Relaxed point defects in GaSCl (R3m)

Each is one defect in a periodic cell, named by the atoms that it adds and removes. Nearby atoms may have rearranged, and its site needn't be the most stable one. Unless it was free, the lattice is the bulk crystal's, which may come from another functional.

F in place of one S atom (Cl16FGa16S15, charge -1), loosely relaxed in r2SCAN+rVV10:
48
Lattice="7.2605 -4.1918 -6.1022 0 8.3837 -6.1022 7.2605 4.1918 6.1022" pbc="T T T"
Cl 7.225 4.164 -10.064
S 8.973 3.221 -7.091
S 7.268 0.023 -7.047
S 5.404 3.182 -7.049
S 3.615 6.318 -7.017
S 10.881 6.253 -7.047
S 7.232 6.378 -7.013
Ga 10.798 2.133 -6.213
Ga 5.517 -1.064 -6.051
Ga 9.073 -1.04 -6.076
Ga 7.209 2.129 -6.069
Ga 5.424 5.281 -6.058
Ga 0.038 8.331 -6.088
Ga 10.924 8.363 -6.116
Ga 9.035 5.293 -6.044
Cl 10.88 2.088 -4.066
Cl 8.95 -1.104 -3.952
Cl 3.698 2.013 -3.971
Cl 12.697 5.242 -3.993
Cl 10.846 8.417 -3.991
Cl 5.373 -1.08 -3.931
Cl 7.268 2.085 -3.944
Cl 1.852 5.247 -3.944
Cl 5.48 5.204 -3.929
Cl 9.059 5.213 -3.922
Cl 3.607 8.314 -3.932
Cl 7.327 8.372 -3.925
S 1.833 1.041 -0.952
S 9.105 1.026 -1.039
S 12.75 1.04 -0.958
S 3.559 4.192 -0.965
S 11.068 4.207 -1.035
S 5.432 7.261 -0.999
S 7.279 10.433 -0.967
F 8.079 4.308 -0.943
S 8.943 7.199 -0.868
S 5.489 1.325 -0.788
Ga 9.301 3.122 -0.159
Ga 3.703 0.093 0.045
Ga 10.817 6.3 0.004
Ga 5.466 9.334 -0.018
Ga 9.055 9.304 0.028
Ga 7.233 0.13 0.054
Ga 6.901 5.693 0.159
Ga 5.492 3.632 0.325
Cl 8.864 3.196 1.923
Cl 7.34 6.363 2.178
Cl 5.172 3.014 2.382

F in place of one S atom (Cl16FGa16S15, charge -3), loosely relaxed in r2SCAN+rVV10:
48
Lattice="7.2605 -4.1918 -6.1022 0 8.3837 -6.1022 7.2605 4.1918 6.1022" pbc="T T T"
Cl 7.237 4.195 -10.043
S 9.046 3.149 -7.066
S 7.19 6.22 -7.092
S 10.85 6.372 -7.087
S 7.422 -0.004 -6.965
S 5.414 3.073 -6.998
S 3.55 6.121 -6.99
Ga 5.503 -1.005 -6.079
Ga 5.417 5.148 -6.053
Ga 9.06 5.274 -6.139
Ga 12.639 5.253 -6.111
Ga 3.639 8.261 -6.084
Ga 7.259 2.092 -6.041
Cl 10.864 2.12 -3.997
Cl 9.084 5.277 -4.023
Cl 12.598 5.433 -3.986
Cl 7.305 8.405 -4.045
Cl 10.802 8.538 -3.981
Cl 9.093 -1.114 -3.937
Cl 5.528 -1.033 -3.935
Cl 7.313 2.145 -3.908
Cl 3.766 2.16 -3.938
Cl 1.852 5.322 -3.857
Cl 5.526 5.27 -3.924
Cl 3.592 8.293 -3.941
F 8.386 4.389 -1.454
S 8.985 0.988 -1.072
S 11.095 4.132 -1.041
S 1.823 0.988 -0.93
S 5.323 0.977 -0.923
S 12.727 1.04 -0.919
S 3.818 4.152 -0.872
S 5.407 7.401 -0.923
S 7.292 10.413 -0.9
S 8.903 7.111 -0.714
Ga 8.162 3.027 -0.25
Ga 7.148 -0.021 -0.087
Ga 10.811 0.105 -0.014
Ga 1.99 3.105 0.035
Ga 10.799 6.053 0.042
Ga 3.643 6.298 -0.039
Ga 7.259 12.527 0.025
Ga 9.02 9.196 0.133
Ga 5.872 3.503 0.255
Ga 6.959 5.885 0.428
Cl 9.05 3.548 1.714
Cl 5.297 3.08 2.326
Cl 7.216 6.714 2.466

F in place of one S atom (Cl16FGa16S15, charge -2, atomic moments summing to 0.6 μB), loosely relaxed in r2SCAN+rVV10:
48
Lattice="7.2605 -4.1918 -6.1022 0 8.3837 -6.1022 7.2605 4.1918 6.1022" pbc="T T T"
Cl 7.238 4.193 -10.059
S 8.993 3.198 -7.067
S 10.881 6.269 -7.051
S 7.303 0.017 -7.02
S 5.392 3.157 -7.02
S 3.602 6.268 -7.017
S 7.217 6.352 -7.019
Ga 5.528 -1.071 -6.058
Ga 7.221 2.116 -6.055
Ga 10.832 2.133 -6.14
Ga 5.41 5.263 -6.052
Ga 9.04 5.286 -6.068
Ga 0.085 8.327 -6.088
Ga 10.935 8.355 -6.093
Cl 8.95 -1.106 -3.959
Cl 10.801 2.143 -3.989
Cl 12.656 5.38 -3.967
Cl 10.823 8.483 -3.968
Cl 5.352 -1.048 -3.936
Cl 3.679 2.022 -3.937
Cl 7.227 2.092 -3.931
Cl 1.848 5.248 -3.927
Cl 5.486 5.222 -3.922
Cl 9.05 5.258 -3.946
Cl 3.618 8.328 -3.945
Cl 7.345 8.399 -3.937
F 8.016 3.957 -1.414
S 9.128 0.913 -1.084
S 11.093 4.208 -1.065
S 1.873 1.034 -0.945
S 12.766 1.024 -0.928
S 3.656 4.213 -0.897
S 5.419 7.314 -0.908
S 7.296 10.416 -0.933
S 5.526 1.341 -0.765
S 8.885 7.109 -0.772
Ga 9.233 3.08 -0.417
Ga 3.774 0.047 0.016
Ga 7.239 0.109 0.035
Ga 1.895 3.15 0.019
Ga 10.815 6.252 0.034
Ga 9.084 9.252 0.039
Ga 5.448 9.369 0.01
Ga 5.758 3.594 0.315
Ga 7.01 5.799 0.322
Cl 8.806 3.319 1.683
Cl 5.21 3.102 2.405
Cl 7.18 6.523 2.401

F in place of one S atom (Cl16FGa16S15, atomic moments summing to 0.6 μB), loosely relaxed in r2SCAN+rVV10:
48
Lattice="7.2605 -4.1918 -6.1022 0 8.3837 -6.1022 7.2605 4.1918 6.1022" pbc="T T T"
Ga 7.243 4.182 -12.173
Cl 7.198 4.16 -10.051
S 7.26 -0.001 -7.056
S 5.475 3.157 -7.068
S 3.635 6.283 -7.059
S 10.865 6.268 -7.061
S 9.095 3.139 -7.033
S 7.27 6.294 -7.033
Ga 5.462 -1.05 -6.077
Ga 3.668 2.118 -6.094
Ga 7.276 2.091 -6.062
Ga 5.451 5.248 -6.059
Ga 1.823 5.263 -6.077
Ga 3.621 8.378 -6.051
Ga 9.069 -1.055 -6.048
Ga 9.068 5.228 -6.027
Cl 5.366 -1.055 -3.956
Cl 3.581 2.073 -3.974
Cl 1.769 5.18 -3.956
Cl 12.69 5.191 -4.007
Cl 10.84 8.384 -4.004
Cl 8.964 -1.065 -3.925
Cl 7.221 2.091 -3.94
Cl 10.881 2.085 -3.945
Cl 5.425 5.203 -3.935
Cl 9.045 5.218 -3.902
Cl 3.557 8.292 -3.928
Cl 7.243 8.371 -3.946
S 9.019 1.129 -0.968
S 12.703 1.053 -0.978
S 10.927 4.214 -0.991
S 5.494 7.244 -0.976
S 9.119 7.367 -0.995
S 7.266 10.477 -0.983
S 1.799 1.038 -0.937
S 5.405 1.044 -0.927
S 3.612 4.151 -0.927
F 7.856 4.545 -0.538
Ga 7.217 0.023 0.03
Ga 10.866 0.019 -0.028
Ga 9.171 3.198 0.049
Ga 3.64 6.232 0.032
Ga 7.362 6.359 0.042
Ga 5.454 9.398 -0.032
Ga 5.488 3.165 0.169
Cl 7.217 6.174 2.138
Cl 8.965 3.153 2.15
Cl 5.232 3.013 2.312

F in place of one S atom (Cl32FGa32S31, charge +1), relaxed in r2SCAN+rVV10:
96
Lattice="-14.521 0 0 -7.2605 -12.5755 0 -7.2605 -4.1918 12.2043" pbc="T T T"
Ga -10.881 -12.57 0.004
Ga -19.977 -9.451 0.003
Ga -9.078 -9.447 0.003
Ga -7.258 -6.295 0.046
Ga -16.323 -3.146 0.005
Ga -12.719 -3.146 0.004
Ga -9.078 -3.143 0.046
Ga -5.438 -3.143 0.046
Ga -14.526 -0.007 0.011
Ga -10.911 -0.003 0.003
Ga -14.519 -12.59 0.072
Ga -16.436 -9.49 0.14
Ga -12.642 -9.458 0.131
Ga -18.161 -6.282 0.071
Ga -10.875 -6.28 0.069
Ga -14.511 -6.244 0.126
Cl -21.784 -12.563 2.133
Cl -18.135 -12.534 2.124
Cl -10.91 -12.541 2.125
Cl -19.935 -9.421 2.124
Cl -9.102 -9.418 2.124
Cl -16.328 -3.159 2.127
Cl -12.717 -3.155 2.125
Cl -14.526 -12.54 2.189
Cl -16.251 -9.368 2.221
Cl -12.772 -9.376 2.223
Cl -18.136 -6.291 2.188
Cl -14.517 -6.349 2.221
Cl -10.904 -6.284 2.185
Cl -7.26 -6.285 2.166
Cl -9.083 -3.126 2.166
Cl -5.441 -3.129 2.166
S -23.593 -13.632 5.172
S -19.966 -13.632 5.172
S -16.337 -13.629 5.175
S -12.7 -13.629 5.175
S -21.78 -10.492 5.172
S -18.154 -10.492 5.187
S -14.52 -10.49 5.201
S -10.884 -10.492 5.187
S -19.964 -7.35 5.174
S -9.075 -7.35 5.174
S -16.335 -7.348 5.203
S -12.704 -7.347 5.202
S -18.146 -4.201 5.174
S -14.519 -4.2 5.188
S -10.893 -4.201 5.174
S -7.259 -4.2 5.17
Ga -25.408 -14.682 6.161
Ga -21.78 -14.675 6.168
Ga -18.151 -14.682 6.162
Ga -14.519 -14.681 6.158
Ga -23.587 -11.544 6.172
Ga -19.973 -11.543 6.17
Ga -16.342 -11.544 6.18
Ga -12.698 -11.543 6.178
Ga -21.78 -8.397 6.163
Ga -18.16 -8.398 6.179
Ga -14.519 -8.396 6.195
Ga -10.88 -8.398 6.179
Ga -19.966 -5.251 6.157
Ga -9.073 -5.251 6.157
Ga -16.338 -5.244 6.177
Ga -12.7 -5.244 6.179
Cl -25.412 -14.665 8.289
Cl -21.783 -14.654 8.297
Cl -18.152 -14.665 8.29
Cl -14.521 -14.662 8.284
Cl -23.583 -11.531 8.301
Cl -19.979 -11.529 8.299
Cl -16.343 -11.522 8.307
Cl -12.701 -11.521 8.306
Cl -21.782 -8.38 8.29
Cl -18.158 -8.384 8.306
Cl -14.522 -8.377 8.32
Cl -10.885 -8.383 8.306
Cl -19.967 -5.234 8.283
Cl -16.338 -5.232 8.305
Cl -12.706 -5.23 8.306
Cl -9.076 -5.234 8.283
S -27.232 -15.724 11.204
S -23.558 -15.671 11.243
S -20.013 -15.659 11.247
S -16.338 -15.72 11.205
S -25.351 -12.569 11.244
S -18.218 -12.564 11.243
S -14.524 -12.573 11.226
S -23.564 -9.507 11.249
S -19.99 -9.502 11.244
S -21.782 -6.294 11.206
S -18.148 -6.295 11.227
S -10.892 -6.292 11.228
S -16.34 -9.436 11.261
S -12.694 -9.438 11.262
S -14.518 -6.277 11.263
F -21.753 -12.545 11.914

F in place of one S atom (Cl16FGa16S15, charge +1), loosely relaxed in HSE06:
48
Lattice="7.2605 -4.1918 -6.1022 0 8.3837 -6.1022 7.2605 4.1918 6.1022" pbc="T T T"
Ga 7.255 4.18 -12.178
Cl 7.258 4.199 -10.065
S 7.256 0.004 -7.082
S 3.635 6.27 -7.081
S 10.88 6.273 -7.079
S 5.439 3.134 -7.046
S 9.083 3.131 -7.046
S 7.26 6.289 -7.045
Ga 7.26 2.087 -6.061
Ga 5.444 5.233 -6.06
Ga 9.075 5.23 -6.06
Ga 3.616 8.37 -6.107
Ga 10.89 8.378 -6.104
Ga 3.64 2.095 -6.046
Ga 10.881 2.093 -6.042
Ga 7.258 8.365 -6.045
Cl 5.411 -1.034 -3.989
Cl 9.114 -1.032 -3.991
Cl 1.81 5.217 -3.989
Cl 12.705 5.212 -3.988
Cl 3.663 8.418 -3.993
Cl 10.855 8.411 -3.99
Cl 3.618 2.095 -3.935
Cl 7.26 2.104 -3.946
Cl 10.905 2.088 -3.932
Cl 5.451 5.244 -3.944
Cl 9.063 5.24 -3.944
Cl 7.255 8.416 -3.934
S 1.808 1.037 -0.982
S 12.702 1.039 -0.977
S 5.48 1.087 -0.962
S 9.028 1.098 -0.954
S 3.684 4.195 -0.963
S 10.825 4.197 -0.958
S 5.471 7.256 -0.954
S 9.05 7.263 -0.956
S 7.255 10.469 -0.977
F 7.286 4.219 -0.3
Ga 1.803 3.127 -0.004
Ga 12.702 3.131 -0.002
Ga 5.448 9.418 -0.001
Ga 9.066 9.42 -0.001
Ga 5.349 3.085 0.113
Ga 9.131 3.112 0.111
Ga 7.264 6.322 0.106
Cl 5.528 3.206 2.187
Cl 9.011 3.195 2.195
Cl 7.264 6.226 2.195

F in place of one S atom (Cl16FGa16S15, atomic moments summing to 0.6 μB), relaxed in HSE06:
48
Lattice="7.2605 -4.1918 -6.1022 0 8.3837 -6.1022 7.2605 4.1918 6.1022" pbc="T T T"
Cl 7.197 4.166 -10.06
S 7.257 -0.002 -7.059
S 5.482 3.158 -7.055
S 3.635 6.277 -7.061
S 10.865 6.266 -7.072
S 9.094 3.144 -7.021
S 7.274 6.291 -7.022
Ga 5.467 -1.055 -6.077
Ga 3.671 2.115 -6.097
Ga 7.28 2.083 -6.06
Ga 1.826 5.262 -6.077
Ga 5.45 5.25 -6.056
Ga 14.495 8.368 -6.073
Ga 9.063 -1.053 -6.047
Ga 9.078 5.233 -6.025
Ga 3.625 8.367 -6.049
Cl 5.364 -1.051 -3.963
Cl 3.584 2.08 -3.984
Cl 10.884 2.094 -3.951
Cl 1.768 5.186 -3.963
Cl 12.694 5.191 -4.008
Cl 7.248 8.381 -3.95
Cl 10.838 8.401 -4.004
Cl 8.963 -1.064 -3.931
Cl 7.219 2.101 -3.943
Cl 5.427 5.207 -3.938
Cl 9.04 5.223 -3.907
Cl 3.551 8.302 -3.933
S 12.691 1.049 -0.969
S 9.028 1.122 -0.964
S 10.932 4.207 -0.983
S 5.491 7.248 -0.968
S 9.118 7.367 -0.985
S 7.26 10.466 -0.969
S 1.799 1.034 -0.915
S 5.404 1.034 -0.921
S 3.606 4.148 -0.92
F 7.871 4.547 -0.537
Ga 7.221 0.023 0.033
Ga 10.862 0.004 -0.023
Ga 9.175 3.191 0.043
Ga 3.64 6.228 0.033
Ga 7.36 6.354 0.036
Ga 5.443 9.397 -0.026
Ga 5.486 3.159 0.161
Cl 8.962 3.158 2.136
Cl 7.214 6.181 2.127
Cl 5.233 3.02 2.296

F in place of one S atom (Cl16FGa16S15, charge -1), loosely relaxed in HSE06:
48
Lattice="7.2605 -4.1918 -6.1022 0 8.3837 -6.1022 7.2605 4.1918 6.1022" pbc="T T T"
Cl 7.227 4.17 -10.072
S 7.266 0.016 -7.054
S 8.974 3.219 -7.08
S 5.411 3.181 -7.035
S 3.621 6.319 -7.03
S 10.882 6.253 -7.047
S 7.234 6.37 -7.007
Ga 10.799 2.132 -6.204
Ga 5.521 -1.07 -6.053
Ga 9.067 -1.039 -6.07
Ga 7.211 2.117 -6.072
Ga 5.418 5.283 -6.059
Ga 0.04 8.323 -6.088
Ga 10.927 8.356 -6.114
Ga 9.04 5.291 -6.046
Cl 10.88 2.094 -4.066
Cl 8.951 -1.093 -3.952
Cl 3.7 2.025 -3.978
Cl 7.264 2.093 -3.953
Cl 12.7 5.249 -3.994
Cl 1.85 5.26 -3.955
Cl 10.844 8.426 -3.996
Cl 5.375 -1.075 -3.939
Cl 5.482 5.212 -3.936
Cl 9.058 5.229 -3.931
Cl 3.609 8.324 -3.939
Cl 7.324 8.382 -3.934
S 9.106 1.019 -1.023
S 12.752 1.033 -0.951
S 3.55 4.195 -0.952
S 11.071 4.207 -1.019
S 5.427 7.265 -0.993
S 7.279 10.422 -0.954
S 1.834 1.044 -0.937
F 8.093 4.303 -0.928
S 8.947 7.211 -0.868
S 5.477 1.314 -0.777
Ga 9.307 3.115 -0.154
Ga 3.699 0.079 0.045
Ga 10.815 6.306 0.004
Ga 5.461 9.334 -0.013
Ga 9.07 9.305 0.023
Ga 7.227 0.122 0.053
Ga 6.883 5.681 0.144
Ga 5.479 3.618 0.325
Cl 8.878 3.195 1.923
Cl 7.339 6.364 2.144
Cl 5.167 3.014 2.374

F in place of one S atom (Cl16FGa16S15, charge -3), relaxed in HSE06:
48
Lattice="7.2605 -4.1918 -6.1022 0 8.3837 -6.1022 7.2605 4.1918 6.1022" pbc="T T T"
Cl 7.232 4.212 -10.046
S 9.05 3.144 -7.068
S 7.196 6.197 -7.08
S 10.844 6.378 -7.071
S 7.446 -0.014 -6.961
S 5.422 3.07 -6.995
S 3.547 6.109 -6.995
Ga 5.518 -0.998 -6.072
Ga 7.265 2.079 -6.051
Ga 5.413 5.133 -6.063
Ga 9.06 5.255 -6.139
Ga 12.638 5.268 -6.11
Ga 3.643 8.245 -6.095
Ga 14.519 8.342 -6.071
Cl 7.275 8.427 -4.051
Cl 3.736 2.156 -3.954
Cl 10.849 2.155 -4.013
Cl 9.079 5.305 -4.028
Cl 12.597 5.465 -3.996
Cl 3.583 8.308 -3.959
Cl 10.788 8.544 -3.972
Cl 9.097 -1.101 -3.936
Cl 5.543 -1.034 -3.94
Cl 7.294 2.167 -3.926
Cl 1.836 5.344 -3.882
Cl 5.501 5.29 -3.94
F 8.421 4.279 -1.432
S 8.965 0.955 -1.061
S 11.161 4.161 -1.072
S 5.315 0.902 -0.983
S 1.825 0.995 -0.911
S 12.718 1.044 -0.9
S 3.847 4.154 -0.855
S 5.407 7.422 -0.925
S 7.288 10.422 -0.896
S 8.906 7.111 -0.719
Ga 8.144 2.97 -0.214
Ga 7.116 -0.046 -0.085
Ga 10.801 0.105 0.002
Ga 2.017 3.114 0.045
Ga 10.802 6.044 0.033
Ga 3.652 6.299 -0.047
Ga 9.023 9.194 0.117
Ga 5.893 3.554 0.32
Ga 6.946 5.922 0.431
Cl 9.108 3.46 1.714
Cl 5.258 3.128 2.358
Cl 7.213 6.748 2.461

F in place of one S atom (Cl16FGa16S15, charge -2, atomic moments summing to 0.7 μB), relaxed in HSE06:
48
Lattice="7.2605 -4.1918 -6.1022 0 8.3837 -6.1022 7.2605 4.1918 6.1022" pbc="T T T"
Cl 7.25 4.209 -10.058
S 8.992 3.193 -7.057
S 7.295 0.005 -7.007
S 5.408 3.146 -7.019
S 3.608 6.267 -7.034
S 7.223 6.328 -7.022
S 10.881 6.275 -7.038
Ga 7.227 2.102 -6.054
Ga 10.832 2.121 -6.137
Ga 5.41 5.251 -6.066
Ga 9.041 5.275 -6.072
Ga 0.069 8.329 -6.079
Ga 10.928 8.342 -6.066
Ga 5.525 -1.073 -6.043
Cl 8.954 -1.084 -3.957
Cl 3.681 2.044 -3.952
Cl 10.794 2.173 -3.998
Cl 1.858 5.293 -3.952
Cl 9.047 5.301 -3.958
Cl 12.663 5.396 -3.972
Cl 3.611 8.329 -3.96
Cl 5.369 -1.043 -3.925
Cl 7.219 2.116 -3.938
Cl 5.473 5.241 -3.945
Cl 7.35 8.411 -3.947
Cl 10.85 8.478 -3.947
F 8.063 3.884 -1.441
S 9.129 0.903 -1.043
S 11.088 4.198 -1.034
S 1.853 1.037 -0.935
S 12.752 1.021 -0.906
S 3.643 4.213 -0.897
S 5.4 7.329 -0.917
S 7.282 10.426 -0.929
S 5.476 1.222 -0.8
S 8.94 7.179 -0.803
Ga 9.233 3.067 -0.379
Ga 3.731 0.024 0.014
Ga 7.221 0.076 0.034
Ga 1.895 3.157 0.028
Ga 10.821 6.263 0.027
Ga 9.079 9.283 0.028
Ga 5.439 9.362 0.014
Ga 5.769 3.55 0.31
Ga 7.019 5.817 0.308
Cl 8.841 3.313 1.719
Cl 5.195 3.095 2.397
Cl 7.199 6.567 2.39
